Relaxed structures: Fm-3m RbCl(110) on Pnma LaGaO3(100)

3 cells of RbCl(110) on 2 of LaGaO3(100), with [1-1-2] along [010]; the film is strained by −2.9% and −3.2% in the plane and +2.5% along its normal. The learned potential PET-MAD placed the film on the substrate, for up to three pairs of terminations. DFT then relaxed up to 6 Å on each side of the interface, with the rest of the substrate held and the rest of the film rigid, and the same atoms of each slab alone.

The interface (24 Cl, 28 Ga, 28 La, 84 O and 24 Rb atoms), relaxed in r2SCAN+rVV10:
188
Lattice="0 7.7711 0 -11.0206 0 0 0 0 50.4" pbc="T T F"
O -9.989 3.967 6.534
O -4.479 3.967 6.534
O -9.992 7.688 6.534
O -4.482 7.688 6.534
La -10.861 1.944 7.381
La -5.35 1.944 7.381
O -7.857 5.83 7.386
O -2.346 5.83 7.386
O -8.425 1.939 7.562
O -2.915 1.939 7.562
Ga -8.406 3.963 7.576
Ga -2.895 3.963 7.576
La -10.96 5.83 7.597
La -5.449 5.83 7.597
Ga -8.407 7.696 7.575
Ga -2.897 7.696 7.575
O -6.728 0.219 8.636
O -1.217 0.219 8.636
O -6.729 3.667 8.632
O -1.219 3.667 8.632
O -9.432 4.148 9.169
O -3.922 4.148 9.169
O -9.433 7.505 9.167
O -3.923 7.505 9.167
La -8.18 1.942 10.09
La -2.67 1.942 10.09
O -10.674 1.943 10.232
O -5.163 1.943 10.232
Ga -5.513 3.898 10.25
Ga -0.003 3.898 10.25
O -5.868 5.828 10.24
O -0.358 5.828 10.24
Ga -5.513 7.759 10.25
Ga -0.003 7.759 10.25
La -8.272 5.828 10.444
La -2.761 5.828 10.444
O -7.015 0.286 11.494
O -1.505 0.286 11.494
O -7.015 3.598 11.494
O -1.505 3.598 11.494
O -9.787 4.173 11.796
O -4.277 4.173 11.796
O -9.787 7.484 11.796
O -4.277 7.484 11.796
La -5.539 1.943 12.9
La -0.028 1.943 12.9
Ga -8.265 0 13.022
Ga -2.755 0 13.022
Ga -8.265 3.886 13.022
Ga -2.755 3.886 13.022
O -7.884 5.828 12.972
O -2.374 5.828 12.972
O -8.647 1.943 13.072
O -3.137 1.943 13.072
La -10.992 5.828 13.144
La -5.482 5.828 13.144
O -6.744 0.287 14.248
O -1.233 0.287 14.248
O -6.744 3.599 14.248
O -1.233 3.599 14.248
O -9.499 4.173 14.541
O -3.988 4.173 14.541
O -9.499 7.484 14.541
O -3.988 7.484 14.541
La -8.237 1.943 15.645
La -2.727 1.943 15.645
O -5.892 5.828 15.718
O -0.382 5.828 15.718
Ga -5.51 0 15.767
Ga 0 0 15.767
O -10.639 1.943 15.817
O -5.129 1.943 15.817
Ga -5.51 3.886 15.767
Ga 0 3.886 15.767
La -8.294 5.828 15.889
La -2.784 5.828 15.889
O -7.032 0.287 16.993
O -1.522 0.287 16.993
O -7.032 3.599 16.993
O -1.522 3.599 16.993
O -9.787 4.173 17.287
O -4.277 4.173 17.287
O -9.787 7.484 17.287
O -4.277 7.484 17.287
La -5.539 1.943 18.391
La -0.028 1.943 18.391
Ga -8.265 0 18.513
Ga -2.755 0 18.513
Ga -8.265 3.886 18.513
Ga -2.755 3.886 18.513
O -7.884 5.828 18.463
O -2.374 5.828 18.463
O -8.647 1.943 18.562
O -3.137 1.943 18.562
La -10.992 5.828 18.634
La -5.482 5.828 18.634
O -6.737 0.263 19.713
O -1.203 0.267 19.698
O -6.713 3.625 19.69
O -1.212 3.623 19.71
O -9.496 4.164 20.07
O -3.977 4.156 20.056
O -9.503 7.499 20.054
O -3.979 7.495 20.063
La -8.296 1.923 21.087
La -2.717 1.954 21.067
O -5.843 5.837 21.222
Ga -11.013 0.013 21.27
Ga -5.521 0.002 21.268
O -10.696 1.949 21.327
O -5.122 1.938 21.262
Ga -11.015 3.88 21.288
Ga -5.511 3.888 21.259
O -0.348 5.828 21.306
La -2.859 5.811 21.435
La -8.286 5.85 21.423
O -1.595 0.225 22.347
O -7.096 3.571 22.322
O -7.087 0.315 22.392
O -1.592 3.649 22.378
O -9.796 4.117 22.927
O -4.349 4.118 22.906
O -9.792 7.567 22.888
O -4.322 7.552 22.926
La -5.55 1.95 23.791
Ga -2.685 0.096 23.884
Ga -8.132 3.812 23.894
O -7.938 5.826 23.86
Ga -8.114 0.031 24.048
La -0.047 1.925 24.045
Ga -2.6 3.846 23.989
O -2.65 5.8 23.988
La -0.156 5.902 24.04
O -3.15 1.995 24.117
O -8.671 1.937 24.183
La -5.566 5.777 24.386
O -6.455 0.129 25.04
O -1.213 0.079 25
O -6.655 3.712 25.03
O -0.966 3.876 25.007
Cl -9.413 7.296 26.274
Rb -7.081 1.895 27.125
Cl -4.561 4.886 27.071
Rb -2.641 7.373 27.327
Rb -10.374 4.528 27.451
Cl -0.881 2.021 27.745
Cl -4.885 0.783 29.517
Rb -2.979 3.349 29.578
Rb -6.442 5.841 29.567
Cl -8.383 3.357 29.689
Cl -1.048 5.907 29.74
Rb -10.147 0.655 29.755
Rb -6.552 2.007 32.039
Cl -1.042 2.007 32.039
Rb -10.226 4.597 32.039
Cl -4.715 4.597 32.039
Cl -8.389 7.188 32.039
Rb -2.879 7.188 32.039
Rb -10.226 0.712 34.415
Cl -4.715 0.712 34.415
Cl -8.389 3.302 34.415
Rb -2.879 3.302 34.415
Rb -6.552 5.892 34.415
Cl -1.042 5.892 34.415
Rb -6.552 2.007 36.791
Cl -1.042 2.007 36.791
Rb -10.226 4.597 36.791
Cl -4.715 4.597 36.791
Cl -8.389 7.188 36.791
Rb -2.879 7.188 36.791
Rb -10.226 0.712 39.166
Cl -4.715 0.712 39.166
Cl -8.389 3.302 39.166
Rb -2.879 3.302 39.166
Rb -6.552 5.892 39.166
Cl -1.042 5.892 39.166
Rb -6.544 2.012 41.561
Cl -1.04 2.018 41.589
Rb -10.218 4.602 41.561
Cl -4.713 4.609 41.589
Cl -8.387 7.199 41.589
Rb -2.871 7.193 41.561
Rb -10.229 0.716 43.863
Cl -4.71 0.711 43.865
Cl -8.383 3.301 43.865
Rb -2.882 3.306 43.863
Rb -6.556 5.897 43.863
Cl -1.036 5.892 43.865

The strained slab of Fm-3m RbCl(110) alone (24 Cl and 24 Rb atoms), relaxed in r2SCAN+rVV10:
48
Lattice="0 7.7711 0 -11.0206 0 0 0 0 30.24" pbc="T T F"
Rb -6.55 2.029 6.867
Cl -1.022 2.018 6.853
Rb -10.225 4.622 6.874
Cl -4.702 4.61 6.856
Cl -8.374 7.202 6.852
Rb -2.875 7.207 6.883
Cl -8.383 3.325 9.147
Rb -10.209 0.724 9.153
Cl -4.71 0.73 9.152
Rb -2.862 3.318 9.157
Rb -6.54 5.907 9.155
Cl -1.035 5.913 9.157
Rb -6.545 2.013 11.561
Cl -1.035 2.013 11.561
Rb -10.219 4.603 11.561
Cl -4.708 4.603 11.561
Cl -8.382 7.194 11.561
Rb -2.872 7.194 11.561
Rb -10.219 0.718 13.937
Cl -4.708 0.718 13.937
Cl -8.382 3.308 13.937
Rb -2.872 3.308 13.937
Rb -6.545 5.899 13.937
Cl -1.035 5.899 13.937
Rb -6.545 2.013 16.313
Cl -1.035 2.013 16.313
Rb -10.219 4.603 16.313
Cl -4.708 4.603 16.313
Cl -8.382 7.194 16.313
Rb -2.872 7.194 16.313
Rb -10.219 0.718 18.689
Cl -4.708 0.718 18.689
Cl -8.382 3.308 18.689
Rb -2.872 3.308 18.689
Rb -6.545 5.899 18.689
Cl -1.035 5.899 18.689
Rb -6.537 2.018 21.084
Cl -1.033 2.025 21.111
Rb -10.211 4.609 21.084
Cl -4.706 4.615 21.111
Cl -8.38 7.205 21.111
Rb -2.864 7.199 21.084
Rb -10.222 0.722 23.386
Cl -4.703 0.717 23.388
Cl -8.376 3.308 23.388
Rb -2.875 3.312 23.386
Rb -6.549 5.903 23.386
Cl -1.029 5.898 23.388

The interface (24 Cl, 28 Ga, 28 La, 84 O and 24 Rb atoms), relaxed in r2SCAN+rVV10:
188
Lattice="0 7.7711 0 -11.0206 0 0 0 0 50.4" pbc="T T F"
O -9.995 3.901 6.731
O -4.485 3.901 6.731
O -6.276 7.749 6.685
O -0.766 7.749 6.685
O -8.483 1.768 7.638
O -2.973 1.768 7.638
La -10.893 1.846 7.713
La -5.383 1.846 7.713
O -8.071 5.832 7.677
O -2.561 5.832 7.677
Ga -7.904 7.728 7.667
Ga -2.393 7.728 7.667
Ga -8.439 3.889 7.751
Ga -2.929 3.889 7.751
La -10.986 5.755 7.767
La -5.476 5.755 7.767
O -6.765 3.638 8.696
O -1.255 3.638 8.696
O -9.721 7.517 9.067
O -4.211 7.517 9.067
O -7.003 0.18 9.289
O -1.493 0.18 9.289
O -9.43 4.049 9.379
O -3.92 4.049 9.379
La -8.242 1.924 10.373
La -2.731 1.924 10.373
O -5.886 5.769 10.41
O -0.376 5.769 10.41
O -10.714 1.94 10.464
O -5.204 1.94 10.464
Ga -11.012 3.883 10.493
Ga -5.502 3.883 10.493
La -8.304 5.895 10.526
La -2.794 5.895 10.526
Ga -5.53 7.729 10.482
Ga -0.02 7.729 10.482
O -7.041 3.593 11.665
O -1.53 3.593 11.665
O -6.975 0.281 11.813
O -1.465 0.281 11.813
O -9.787 4.173 11.993
O -4.277 4.173 11.993
O -9.787 7.484 11.993
O -4.277 7.484 11.993
La -5.539 1.943 13.097
La -0.028 1.943 13.097
Ga -8.265 0 13.219
Ga -2.755 0 13.219
Ga -8.265 3.886 13.219
Ga -2.755 3.886 13.219
O -7.884 5.828 13.169
O -2.374 5.828 13.169
O -8.647 1.943 13.269
O -3.137 1.943 13.269
La -10.992 5.828 13.341
La -5.482 5.828 13.341
O -6.744 0.287 14.445
O -1.233 0.287 14.445
O -6.744 3.599 14.445
O -1.233 3.599 14.445
O -9.499 4.173 14.738
O -3.988 4.173 14.738
O -9.499 7.484 14.738
O -3.988 7.484 14.738
La -8.237 1.943 15.843
La -2.727 1.943 15.843
O -5.892 5.828 15.915
O -0.382 5.828 15.915
Ga -5.51 0 15.964
Ga 0 0 15.964
O -10.639 1.943 16.014
O -5.129 1.943 16.014
Ga -5.51 3.886 15.964
Ga 0 3.886 15.964
La -8.294 5.828 16.086
La -2.784 5.828 16.086
O -7.032 0.287 17.191
O -1.522 0.287 17.191
O -7.032 3.599 17.191
O -1.522 3.599 17.191
O -9.787 4.173 17.484
O -4.277 4.173 17.484
O -9.787 7.484 17.484
O -4.277 7.484 17.484
La -5.539 1.943 18.588
La -0.028 1.943 18.588
Ga -8.265 0 18.71
Ga -2.755 0 18.71
Ga -8.265 3.886 18.71
Ga -2.755 3.886 18.71
O -7.884 5.828 18.66
O -2.374 5.828 18.66
O -8.647 1.943 18.759
O -3.137 1.943 18.759
La -10.992 5.828 18.832
La -5.482 5.828 18.832
O -6.698 3.659 19.875
O -1.163 3.651 19.87
O -6.884 0.244 20.081
O -1.379 0.266 20.138
O -9.649 7.49 20.075
O -4.118 7.486 20.059
O -9.447 4.161 20.298
O -3.945 4.16 20.262
Ga -5.471 0.058 21.44
La -2.795 1.92 21.387
La -8.191 1.959 21.405
O -5.215 1.976 21.393
Ga -5.499 3.883 21.442
Ga -10.994 0.031 21.489
O -10.638 1.993 21.539
Ga -10.995 3.913 21.451
O -0.3 5.847 21.476
La -8.275 5.874 21.52
O -5.78 5.866 21.461
La -2.72 5.858 21.493
O -1.546 3.635 22.504
O -7.105 3.8 22.53
O -9.485 7.647 22.629
O -3.91 7.678 22.575
O -6.745 0.282 22.99
O -4.253 4.002 23.052
O -1.216 0.214 23.156
O -9.791 4.194 23.24
La -5.504 5.893 24.015
Ga -8.441 0.103 24.144
La -10.914 2.067 24.092
Ga -2.545 3.844 24.071
O -2.564 5.823 24.103
Ga -2.959 0.013 24.224
O -8.368 2.051 24.196
Ga -8.041 3.994 24.246
O -7.964 6.006 24.218
La -5.487 2.005 24.313
O -3.027 1.971 24.295
La -0.039 5.933 24.48
O -1.083 3.781 25.247
O -6.374 4.008 25.165
O -4.581 7.601 25.193
O -9.916 0.098 25.329
Cl -9.332 4.399 26.701
Cl -1.658 7.063 26.948
Rb -3.562 4.452 27.165
Rb -7.366 6.898 27.173
Cl -5.577 1.855 27.359
Rb -10.958 1.816 27.473
Rb -3.633 0.495 29.406
Rb -10.993 5.703 29.412
Rb -7.389 3.17 29.463
Cl -5.476 5.689 29.501
Cl -9.111 0.469 29.597
Cl -1.842 3.155 29.588
Rb -11 1.817 31.883
Cl -5.49 1.817 31.883
Cl -9.163 4.407 31.883
Rb -3.653 4.407 31.883
Rb -7.326 6.997 31.883
Cl -1.816 6.997 31.883
Cl -9.163 0.521 34.259
Rb -3.653 0.521 34.259
Rb -7.326 3.112 34.259
Cl -1.816 3.112 34.259
Rb -11 5.702 34.259
Cl -5.49 5.702 34.259
Rb -11 1.817 36.635
Cl -5.49 1.817 36.635
Cl -9.163 4.407 36.635
Rb -3.653 4.407 36.635
Rb -7.326 6.997 36.635
Cl -1.816 6.997 36.635
Cl -9.163 0.521 39.011
Rb -3.653 0.521 39.011
Rb -7.326 3.112 39.011
Cl -1.816 3.112 39.011
Rb -11 5.702 39.011
Cl -5.49 5.702 39.011
Rb -10.992 1.822 41.405
Cl -5.488 1.828 41.433
Cl -9.161 4.419 41.433
Rb -3.645 4.412 41.405
Rb -7.319 7.003 41.405
Cl -1.814 7.009 41.433
Cl -9.158 0.521 43.709
Rb -3.657 0.526 43.707
Rb -7.33 3.116 43.707
Cl -1.811 3.111 43.709
Rb -11.004 5.707 43.707
Cl -5.484 5.702 43.709
